Relaxed structures: Pmc21 ScAlN2(100) [wurtzite (11-20)] on P63/mmc Na3As(10-10)

3 cells of ScAlN2(100) on 2 of Na3As(10-10), with [001] along [1-210]; the film is strained by +1.6% and +0.6% in the plane and −0.7% along its normal. The learned potential PET-MAD placed the film on the substrate, for up to three pairs of terminations. DFT then relaxed up to 6 Å on each side of the interface, with the rest of the substrate held and the rest of the film rigid, and the same atoms of each slab alone.

The interface (36 Al, 24 As, 72 N, 72 Na and 36 Sc atoms), relaxed in r2SCAN+rVV10:
240
Lattice="5.0107 0 0 0 17.8572 0 0 0 60.48" pbc="T T F"
Na 5.006 6.698 7.597
Na 5.006 15.626 7.597
Na 2.504 0.658 8.997
Na 2.503 3.798 8.998
Na 2.504 9.586 8.997
Na 2.503 12.727 8.998
As 2.502 6.692 9.076
As 2.502 15.62 9.076
As 0 2.228 10.28
As 0 11.156 10.28
Na 5.003 5.186 10.465
Na 5.01 8.2 10.469
Na 5.003 14.114 10.465
Na 5.01 17.128 10.469
Na 2.506 2.224 11.828
Na 2.506 11.152 11.828
Na 2.503 6.686 11.928
Na 2.503 15.615 11.928
Na 0 0.722 13.321
Na 0 3.742 13.321
As 0 6.697 13.321
Na 0 9.651 13.321
Na 0 12.671 13.321
As 0 15.625 13.321
As 2.505 2.232 14.768
Na 2.505 5.186 14.768
Na 2.505 8.206 14.768
As 2.505 11.161 14.768
Na 2.505 14.115 14.768
Na 2.505 17.135 14.768
Na 0 2.232 16.214
Na 0 6.697 16.214
Na 0 11.161 16.214
Na 0 15.625 16.214
Na 2.505 0.722 17.661
Na 2.505 3.742 17.661
As 2.505 6.697 17.661
Na 2.505 9.651 17.661
Na 2.505 12.671 17.661
As 2.505 15.625 17.661
As 0 2.232 19.107
Na 0 5.186 19.107
Na 0 8.206 19.107
As 0 11.161 19.107
Na 0 14.115 19.107
Na 0 17.135 19.107
Na 2.505 2.232 20.554
Na 2.505 6.697 20.554
Na 2.505 11.161 20.554
Na 2.505 15.625 20.554
Na 0 0.722 22
Na 0 3.742 22
As 0 6.697 22
Na 0 9.651 22
Na 0 12.671 22
As 0 15.625 22
As 2.505 2.232 23.447
Na 2.505 5.186 23.447
Na 2.505 8.206 23.447
As 2.505 11.161 23.447
Na 2.505 14.115 23.447
Na 2.505 17.135 23.447
Na 0 2.232 24.893
Na 0 6.697 24.893
Na 0 11.161 24.893
Na 0 15.625 24.893
Na 2.505 0.722 26.34
Na 2.505 3.742 26.34
As 2.505 6.697 26.34
Na 2.505 9.651 26.34
Na 2.505 12.671 26.34
As 2.505 15.625 26.34
As 0 2.232 27.786
Na 0 5.186 27.786
Na 0 8.206 27.786
As 0 11.161 27.786
Na 0 14.115 27.786
Na 0 17.135 27.786
Na 2.671 2.105 29.34
Na 2.512 6.684 29.292
Na 2.517 15.612 29.337
Na 2.323 11.219 29.361
Na 0.153 3.817 30.36
Na 4.798 9.488 30.379
As 0.013 6.649 30.517
As 0.02 15.632 30.647
Na 4.634 12.783 30.698
Na 0.415 0.607 30.845
As 3.455 2.306 32.229
As 1.425 11.021 32.224
Na 3.382 5.293 32.424
Na 3.273 17.082 32.458
Na 1.405 8.059 32.558
Na 1.517 14.108 32.592
Na 1.008 2.922 33.131
Na 3.926 10.551 33.135
Al 3.857 1.514 34.684
N 3.197 5.831 34.739
Al 1.518 11.802 34.716
N 3.212 17.617 34.741
N 0.718 7.545 34.766
N 0.848 13.55 34.769
N 0.683 1.481 34.854
N 3.348 11.853 34.889
Al 1.453 5.956 35.146
Al 3.981 7.402 35.127
Al 1.475 17.776 35.134
Al 4.115 13.421 35.159
Sc 3.773 4.632 36.346
Sc 1.262 2.627 36.389
N 3.424 2.561 36.387
Sc 1.313 8.703 36.373
Sc 3.839 10.699 36.42
N 0.998 10.775 36.39
Sc 1.398 14.581 36.41
Sc 3.858 16.632 36.389
N 0.913 4.779 36.452
N 3.451 8.554 36.464
N 3.53 14.535 36.513
N 0.974 16.666 36.519
N 3.295 5.807 38.022
N 0.797 7.516 38.033
N 0.783 1.549 38.076
Al 3.898 1.65 38.054
Al 1.399 5.728 38.104
Al 3.913 7.596 38.104
Al 1.425 11.688 38.061
N 3.317 11.794 38.086
N 0.816 13.457 38.068
Al 3.945 13.565 38.126
Al 1.415 17.633 38.123
N 3.297 17.735 38.068
N 3.487 2.605 39.716
Sc 1.325 2.653 39.715
Sc 3.828 4.727 39.716
N 0.98 4.775 39.715
Sc 1.325 8.606 39.715
N 3.487 8.558 39.716
N 0.98 10.727 39.715
Sc 3.828 10.679 39.716
N 3.487 14.51 39.716
Sc 1.325 14.558 39.715
Sc 3.828 16.631 39.716
N 0.98 16.68 39.715
N 0.79 1.552 41.363
Al 3.913 1.657 41.365
Al 1.407 5.723 41.363
N 3.295 5.829 41.365
N 0.79 7.504 41.363
Al 3.913 7.609 41.365
Al 1.407 11.676 41.363
N 3.295 11.781 41.365
N 0.79 13.457 41.363
Al 3.913 13.561 41.365
Al 1.407 17.628 41.363
N 3.295 17.733 41.365
N 3.487 2.605 43.013
Sc 1.325 2.653 43.012
Sc 3.828 4.727 43.013
N 0.98 4.775 43.012
Sc 1.325 8.606 43.012
N 3.487 8.558 43.013
N 0.98 10.727 43.012
Sc 3.828 10.679 43.013
N 3.487 14.51 43.013
Sc 1.325 14.558 43.012
Sc 3.828 16.631 43.013
N 0.98 16.68 43.012
N 0.79 1.552 44.66
Al 3.913 1.657 44.662
Al 1.407 5.723 44.66
N 3.295 5.829 44.662
N 0.79 7.504 44.66
Al 3.913 7.609 44.662
Al 1.407 11.676 44.66
N 3.295 11.781 44.662
N 0.79 13.457 44.66
Al 3.913 13.561 44.662
Al 1.407 17.628 44.66
N 3.295 17.733 44.662
N 3.487 2.605 46.31
Sc 1.325 2.653 46.31
Sc 3.828 4.727 46.31
N 0.98 4.775 46.309
Sc 1.325 8.606 46.31
N 3.487 8.558 46.31
N 0.98 10.727 46.309
Sc 3.828 10.679 46.31
N 3.487 14.51 46.31
Sc 1.325 14.558 46.31
Sc 3.828 16.631 46.31
N 0.98 16.68 46.309
N 0.79 1.552 47.958
Al 3.913 1.657 47.959
Al 1.407 5.723 47.957
N 3.295 5.829 47.959
N 0.79 7.504 47.958
Al 3.913 7.609 47.959
Al 1.407 11.676 47.957
N 3.295 11.781 47.959
N 0.79 13.457 47.958
Al 3.913 13.561 47.959
Al 1.407 17.628 47.957
N 3.295 17.733 47.959
N 3.476 2.603 49.577
Sc 1.314 2.652 49.609
Sc 3.818 4.73 49.611
N 0.97 4.781 49.578
Sc 1.314 8.604 49.609
N 3.476 8.555 49.577
N 0.97 10.733 49.578
Sc 3.818 10.682 49.611
N 3.476 14.508 49.577
Sc 1.314 14.557 49.609
Sc 3.818 16.635 49.611
N 0.97 16.686 49.578
N 0.764 1.548 51.3
Al 3.872 1.691 51.253
Al 1.365 5.694 51.253
N 3.268 5.838 51.301
N 0.764 7.5 51.3
Al 3.872 7.643 51.253
Al 1.365 11.647 51.253
N 3.268 11.79 51.301
N 0.764 13.453 51.3
Al 3.872 13.596 51.253
Al 1.365 17.599 51.253
N 3.268 17.742 51.301
N 3.386 2.722 52.767
N 0.878 4.666 52.769
N 3.386 8.675 52.767
N 0.878 10.618 52.769
N 3.386 14.627 52.767
N 0.878 16.571 52.769
Sc 1.298 2.688 52.915
Sc 3.803 4.701 52.916
Sc 1.298 8.64 52.915
Sc 3.803 10.653 52.916
Sc 1.298 14.592 52.915
Sc 3.803 16.606 52.916

The strained slab of Pmc21 ScAlN2(100) [wurtzite (11-20)] alone (36 Al, 72 N and 36 Sc atoms), relaxed in r2SCAN+rVV10:
144
Lattice="5.0107 0 0 0 17.8572 0 0 0 32" pbc="T T F"
N 0.746 1.573 6.938
N 3.251 5.798 6.939
N 0.746 7.525 6.938
N 3.251 11.75 6.939
N 0.746 13.477 6.938
N 3.251 17.703 6.939
Al 4 1.443 7.222
Al 1.494 5.927 7.222
Al 4 7.396 7.222
Al 1.494 11.88 7.222
Al 4 13.348 7.222
Al 1.494 17.832 7.222
Sc 1.318 2.685 8.52
Sc 3.823 4.685 8.52
Sc 1.318 8.637 8.52
Sc 3.823 10.638 8.52
Sc 1.317 14.589 8.52
Sc 3.823 16.59 8.52
N 3.466 2.58 8.609
N 0.961 4.79 8.608
N 3.466 8.533 8.609
N 0.961 10.742 8.608
N 3.466 14.485 8.609
N 0.961 16.694 8.608
N 0.806 1.554 10.206
Al 3.925 1.641 10.247
Al 1.419 5.728 10.247
N 3.311 5.815 10.207
N 0.806 7.507 10.206
Al 3.925 7.593 10.247
Al 1.419 11.681 10.247
N 3.311 11.767 10.207
N 0.806 13.459 10.206
Al 3.925 13.546 10.247
Al 1.419 17.633 10.247
N 3.311 17.72 10.207
Sc 1.333 2.648 11.861
N 3.495 2.6 11.862
Sc 3.836 4.721 11.862
N 0.987 4.769 11.861
Sc 1.333 8.6 11.861
N 3.495 8.552 11.862
N 0.987 10.722 11.861
Sc 3.836 10.673 11.862
N 3.495 14.504 11.862
Sc 1.333 14.553 11.861
Sc 3.836 16.626 11.862
N 0.987 16.674 11.861
N 0.798 1.546 13.509
Al 3.921 1.651 13.511
Al 1.415 5.718 13.509
N 3.303 5.823 13.511
N 0.798 7.499 13.509
Al 3.921 7.603 13.511
Al 1.415 11.67 13.509
N 3.303 11.775 13.511
N 0.798 13.451 13.509
Al 3.921 13.556 13.511
Al 1.415 17.623 13.509
N 3.303 17.728 13.511
Sc 1.333 2.648 15.159
N 3.495 2.6 15.159
Sc 3.836 4.721 15.159
N 0.987 4.769 15.158
Sc 1.333 8.6 15.159
N 3.495 8.552 15.159
N 0.987 10.722 15.158
Sc 3.836 10.673 15.159
N 3.495 14.504 15.159
Sc 1.333 14.553 15.159
Sc 3.836 16.626 15.159
N 0.987 16.674 15.158
N 0.798 1.546 16.807
Al 3.921 1.651 16.808
Al 1.415 5.718 16.806
N 3.303 5.823 16.808
N 0.798 7.499 16.807
Al 3.921 7.603 16.808
Al 1.415 11.67 16.806
N 3.303 11.775 16.808
N 0.798 13.451 16.807
Al 3.921 13.556 16.808
Al 1.415 17.623 16.806
N 3.303 17.728 16.808
Sc 1.333 2.648 18.456
N 3.495 2.6 18.456
Sc 3.836 4.721 18.456
N 0.987 4.769 18.455
Sc 1.333 8.6 18.456
N 3.495 8.552 18.456
N 0.987 10.722 18.455
Sc 3.836 10.673 18.456
N 3.495 14.504 18.456
Sc 1.333 14.553 18.456
Sc 3.836 16.626 18.456
N 0.987 16.674 18.455
N 0.798 1.546 20.104
Al 3.921 1.651 20.105
Al 1.415 5.718 20.104
N 3.303 5.823 20.105
N 0.798 7.499 20.104
Al 3.921 7.603 20.105
Al 1.415 11.67 20.104
N 3.303 11.775 20.105
N 0.798 13.451 20.104
Al 3.921 13.556 20.105
Al 1.415 17.623 20.104
N 3.303 17.728 20.105
N 3.484 2.597 21.723
N 0.978 4.775 21.724
N 3.484 8.55 21.723
N 0.978 10.728 21.724
N 3.484 14.502 21.723
N 0.978 16.68 21.724
Sc 1.322 2.646 21.755
Sc 3.826 4.724 21.758
Sc 1.322 8.599 21.755
Sc 3.826 10.677 21.758
Sc 1.322 14.551 21.755
Sc 3.826 16.629 21.758
N 0.772 1.542 23.446
Al 3.88 1.685 23.399
Al 1.373 5.689 23.399
N 3.276 5.832 23.447
N 0.772 7.495 23.446
Al 3.88 7.638 23.399
Al 1.373 11.641 23.399
N 3.276 11.784 23.447
N 0.772 13.447 23.446
Al 3.88 13.59 23.399
Al 1.373 17.593 23.399
N 3.276 17.737 23.447
N 3.394 2.716 24.913
N 0.886 4.66 24.915
N 3.394 8.669 24.913
N 0.886 10.613 24.915
N 3.394 14.621 24.913
N 0.886 16.565 24.915
Sc 1.306 2.682 25.061
Sc 3.811 4.695 25.063
Sc 1.306 8.634 25.061
Sc 3.811 10.648 25.063
Sc 1.306 14.587 25.061
Sc 3.811 16.6 25.063

The interface (36 Al, 24 As, 72 N, 72 Na and 36 Sc atoms), relaxed in r2SCAN+rVV10:
240
Lattice="5.0107 0 0 0 17.8572 0 0 0 60.48" pbc="T T F"
Na 5.006 6.698 7.586
Na 5.006 15.626 7.586
Na 2.504 0.658 8.986
Na 2.503 3.798 8.987
Na 2.504 9.586 8.986
Na 2.503 12.727 8.987
As 2.502 6.692 9.065
As 2.502 15.62 9.065
As 0 2.228 10.27
As 0 11.156 10.27
Na 5.003 5.186 10.454
Na 5.01 8.2 10.458
Na 5.003 14.114 10.454
Na 5.01 17.128 10.458
Na 2.506 2.224 11.817
Na 2.506 11.152 11.817
Na 2.503 6.686 11.918
Na 2.503 15.615 11.918
Na 0 0.722 13.311
Na 0 3.742 13.311
As 0 6.697 13.311
Na 0 9.651 13.311
Na 0 12.671 13.311
As 0 15.625 13.311
As 2.505 2.232 14.757
Na 2.505 5.186 14.757
Na 2.505 8.206 14.757
As 2.505 11.161 14.757
Na 2.505 14.115 14.757
Na 2.505 17.135 14.757
Na 0 2.232 16.204
Na 0 6.697 16.204
Na 0 11.161 16.204
Na 0 15.625 16.204
Na 2.505 0.722 17.65
Na 2.505 3.742 17.65
As 2.505 6.697 17.65
Na 2.505 9.651 17.65
Na 2.505 12.671 17.65
As 2.505 15.625 17.65
As 0 2.232 19.096
Na 0 5.186 19.096
Na 0 8.206 19.096
As 0 11.161 19.096
Na 0 14.115 19.096
Na 0 17.135 19.096
Na 2.505 2.232 20.543
Na 2.505 6.697 20.543
Na 2.505 11.161 20.543
Na 2.505 15.625 20.543
Na 0 0.722 21.989
Na 0 3.742 21.989
As 0 6.697 21.989
Na 0 9.651 21.989
Na 0 12.671 21.989
As 0 15.625 21.989
As 2.505 2.232 23.436
Na 2.505 5.186 23.436
Na 2.505 8.206 23.436
As 2.505 11.161 23.436
Na 2.505 14.115 23.436
Na 2.505 17.135 23.436
Na 0 2.232 24.882
Na 0 6.697 24.882
Na 0 11.161 24.882
Na 0 15.625 24.882
Na 2.505 0.722 26.329
Na 2.505 3.742 26.329
As 2.505 6.697 26.329
Na 2.505 9.651 26.329
Na 2.505 12.671 26.329
As 2.505 15.625 26.329
As 0 2.232 27.775
Na 0 5.186 27.775
Na 0 8.206 27.775
As 0 11.161 27.775
Na 0 14.115 27.775
Na 0 17.135 27.775
Na 2.342 2.288 29.263
Na 2.659 11.105 29.255
Na 2.497 6.704 29.355
Na 2.525 15.638 29.443
Na 4.767 0.643 30.424
Na 0.232 12.763 30.408
Na 4.602 3.859 30.63
Na 0.375 9.586 30.63
As 5.001 6.73 30.665
As 0.032 15.624 30.788
As 1.607 2.255 32.04
As 3.374 11.185 32.031
Na 1.499 5.244 32.537
Na 3.375 8.219 32.475
Na 3.432 14.06 32.538
Na 1.456 17.269 32.623
Na 4.049 1.88 33.209
Na 0.969 11.651 33.158
Sc 1.474 2.895 34.819
Sc 1.211 8.567 34.842
Sc 3.713 10.577 34.803
Sc 1.291 14.681 34.838
Sc 3.856 16.658 34.84
N 1.008 4.913 34.884
Sc 3.919 4.928 34.865
N 3.334 8.547 34.897
N 3.382 14.691 34.929
N 0.923 16.659 34.955
N 3.506 2.988 35.144
N 0.79 10.515 35.127
N 0.833 1.646 36.4
N 3.227 11.843 36.398
N 0.745 13.496 36.398
N 3.322 17.848 36.403
Al 3.962 1.799 36.525
Al 1.429 5.787 36.519
N 3.313 5.921 36.515
N 0.758 7.55 36.505
Al 3.871 7.702 36.522
Al 1.346 11.682 36.507
Al 3.857 13.62 36.455
Al 1.416 17.718 36.471
Sc 1.356 2.713 38.111
N 0.998 4.831 38.146
Sc 3.848 4.775 38.131
Sc 1.306 8.709 38.122
Sc 3.816 10.773 38.097
Sc 1.307 14.62 38.095
N 3.478 14.575 38.122
Sc 3.826 16.715 38.102
N 0.991 16.762 38.125
N 3.502 2.657 38.179
N 3.472 8.654 38.152
N 0.955 10.825 38.18
N 0.809 1.627 39.769
Al 3.932 1.731 39.77
Al 1.426 5.798 39.769
N 3.313 5.903 39.771
N 0.809 7.579 39.769
Al 3.932 7.684 39.77
Al 1.426 11.75 39.769
N 3.313 11.855 39.771
N 0.809 13.531 39.769
Al 3.932 13.636 39.77
Al 1.426 17.703 39.769
N 3.313 17.808 39.771
Sc 1.344 2.728 41.418
N 3.505 2.68 41.419
N 0.998 4.849 41.418
Sc 3.846 4.801 41.419
N 3.505 8.632 41.419
Sc 1.344 8.68 41.418
N 0.998 10.802 41.418
Sc 3.846 10.754 41.419
Sc 1.344 14.633 41.418
N 3.505 14.585 41.419
Sc 3.846 16.706 41.419
N 0.998 16.754 41.418
N 0.809 1.627 43.066
Al 3.932 1.731 43.068
Al 1.426 5.798 43.066
N 3.313 5.903 43.068
N 0.809 7.579 43.066
Al 3.932 7.684 43.068
Al 1.426 11.75 43.066
N 3.313 11.855 43.068
N 0.809 13.531 43.066
Al 3.932 13.636 43.068
Al 1.426 17.703 43.066
N 3.313 17.808 43.068
Sc 1.344 2.728 44.716
N 3.505 2.68 44.716
N 0.998 4.849 44.715
Sc 3.846 4.801 44.716
N 3.505 8.632 44.716
Sc 1.344 8.68 44.716
N 0.998 10.802 44.715
Sc 3.846 10.754 44.716
Sc 1.344 14.633 44.716
N 3.505 14.585 44.716
Sc 3.846 16.706 44.716
N 0.998 16.754 44.715
N 0.809 1.627 46.364
Al 3.932 1.731 46.365
Al 1.426 5.798 46.363
N 3.313 5.903 46.365
N 0.809 7.579 46.364
Al 3.932 7.684 46.365
Al 1.426 11.75 46.363
N 3.313 11.855 46.365
N 0.809 13.531 46.364
Al 3.932 13.636 46.365
Al 1.426 17.703 46.363
N 3.313 17.808 46.365
Sc 1.344 2.728 48.013
N 3.505 2.68 48.013
N 0.998 4.849 48.012
Sc 3.846 4.801 48.013
N 3.505 8.632 48.013
Sc 1.344 8.68 48.013
N 0.998 10.802 48.012
Sc 3.846 10.754 48.013
Sc 1.344 14.633 48.013
N 3.505 14.585 48.013
Sc 3.846 16.706 48.013
N 0.998 16.754 48.012
Al 3.929 1.724 49.623
Al 1.423 5.806 49.622
Al 3.929 7.676 49.623
Al 1.423 11.758 49.622
Al 3.929 13.629 49.623
Al 1.423 17.711 49.622
N 0.806 1.63 49.675
N 3.311 5.899 49.674
N 0.806 7.582 49.675
N 3.311 11.852 49.674
N 0.806 13.535 49.675
N 3.311 17.804 49.674
N 3.477 2.663 51.265
N 0.971 4.868 51.264
N 3.477 8.616 51.265
N 0.971 10.821 51.264
N 3.477 14.568 51.265
N 0.971 16.773 51.264
Sc 1.331 2.76 51.353
Sc 3.836 4.771 51.354
Sc 1.331 8.712 51.353
Sc 3.836 10.724 51.354
Sc 1.331 14.664 51.353
Sc 3.836 16.676 51.354
Al 1.505 0.063 52.631
Al 4.009 1.516 52.631
Al 1.505 6.016 52.631
Al 4.009 7.469 52.631
Al 1.505 11.968 52.631
Al 4.009 13.421 52.631
N 0.751 1.653 52.937
N 3.257 5.877 52.937
N 0.751 7.606 52.937
N 3.257 11.83 52.937
N 0.751 13.558 52.937
N 3.257 17.782 52.937

The strained slab of Pmc21 ScAlN2(100) [wurtzite (11-20)] alone (36 Al, 72 N and 36 Sc atoms), relaxed in r2SCAN+rVV10:
144
Lattice="5.0107 0 0 0 17.8572 0 0 0 32" pbc="T T F"
Sc 1.321 2.76 6.96
Sc 3.826 4.778 6.96
Sc 1.321 8.711 6.96
Sc 3.826 10.728 6.96
Sc 1.321 14.665 6.96
Sc 3.827 16.682 6.96
N 3.392 2.808 7.107
N 0.886 4.73 7.106
N 3.391 8.758 7.107
N 0.886 10.681 7.106
N 3.392 14.712 7.107
N 0.886 16.635 7.106
N 0.779 1.62 8.56
Al 3.893 1.761 8.613
Al 1.388 5.775 8.613
N 3.285 5.916 8.561
N 0.779 7.572 8.561
Al 3.893 7.713 8.614
Al 1.387 11.727 8.612
N 3.284 11.868 8.56
N 0.779 13.525 8.56
Al 3.893 13.665 8.613
Al 1.388 17.68 8.613
N 3.285 17.821 8.56
Sc 1.321 2.731 10.237
Sc 3.827 4.804 10.237
Sc 1.321 8.684 10.237
Sc 3.826 10.756 10.237
Sc 1.321 14.636 10.237
Sc 3.826 16.709 10.237
N 3.482 2.678 10.275
N 0.977 4.857 10.274
N 3.482 8.63 10.276
N 0.977 10.809 10.274
N 3.482 14.583 10.275
N 0.977 16.762 10.274
N 0.804 1.629 11.895
Al 3.927 1.733 11.896
Al 1.421 5.8 11.895
N 3.309 5.905 11.896
N 0.804 7.581 11.895
Al 3.927 7.686 11.896
Al 1.421 11.753 11.895
N 3.309 11.858 11.896
N 0.804 13.534 11.895
Al 3.927 13.638 11.896
Al 1.421 17.705 11.895
N 3.309 17.81 11.896
Sc 1.339 2.73 13.544
N 3.501 2.682 13.545
Sc 3.842 4.803 13.544
N 0.994 4.851 13.544
N 3.501 8.634 13.545
Sc 1.339 8.682 13.544
N 0.994 10.804 13.544
Sc 3.842 10.756 13.544
Sc 1.339 14.635 13.544
N 3.501 14.587 13.545
Sc 3.842 16.708 13.544
N 0.994 16.756 13.544
N 0.804 1.629 15.192
Al 3.927 1.733 15.194
Al 1.421 5.8 15.192
N 3.309 5.905 15.194
N 0.804 7.581 15.192
Al 3.927 7.686 15.194
Al 1.421 11.753 15.192
N 3.309 11.858 15.194
N 0.804 13.534 15.192
Al 3.927 13.638 15.194
Al 1.421 17.705 15.192
N 3.309 17.81 15.194
Sc 1.339 2.73 16.841
N 3.501 2.682 16.842
Sc 3.842 4.803 16.842
N 0.994 4.851 16.841
N 3.501 8.634 16.842
Sc 1.339 8.682 16.841
N 0.994 10.804 16.841
Sc 3.842 10.756 16.842
Sc 1.339 14.635 16.841
N 3.501 14.587 16.842
Sc 3.842 16.708 16.842
N 0.994 16.756 16.841
N 0.804 1.629 18.489
Al 3.927 1.733 18.491
Al 1.421 5.8 18.489
N 3.309 5.905 18.491
N 0.804 7.581 18.489
Al 3.927 7.686 18.491
Al 1.421 11.753 18.489
N 3.309 11.858 18.491
N 0.804 13.534 18.489
Al 3.927 13.638 18.491
Al 1.421 17.705 18.489
N 3.309 17.81 18.491
Sc 1.339 2.73 20.139
N 3.501 2.682 20.139
Sc 3.842 4.803 20.139
N 0.994 4.851 20.138
N 3.501 8.634 20.139
Sc 1.339 8.682 20.139
N 0.994 10.804 20.138
Sc 3.842 10.756 20.139
Sc 1.339 14.635 20.139
N 3.501 14.587 20.139
Sc 3.842 16.708 20.139
N 0.994 16.756 20.138
Al 3.924 1.726 21.749
Al 1.419 5.808 21.748
Al 3.924 7.678 21.749
Al 1.419 11.76 21.748
Al 3.924 13.631 21.749
Al 1.419 17.713 21.748
N 0.802 1.632 21.8
N 3.307 5.902 21.8
N 0.802 7.585 21.8
N 3.307 11.854 21.8
N 0.802 13.537 21.8
N 3.307 17.806 21.8
N 3.472 2.666 23.391
N 0.967 4.87 23.39
N 3.472 8.618 23.391
N 0.967 10.823 23.39
N 3.472 14.57 23.391
N 0.967 16.775 23.39
Sc 1.327 2.762 23.478
Sc 3.832 4.773 23.48
Sc 1.327 8.714 23.478
Sc 3.832 10.726 23.48
Sc 1.327 14.666 23.478
Sc 3.832 16.678 23.48
Al 1.501 0.066 24.756
Al 4.005 1.518 24.757
Al 1.501 6.018 24.756
Al 4.005 7.471 24.757
Al 1.501 11.97 24.756
Al 4.005 13.423 24.757
N 0.747 1.656 25.063
N 3.253 5.88 25.062
N 0.747 7.608 25.063
N 3.253 11.832 25.062
N 0.747 13.56 25.063
N 3.253 17.784 25.062
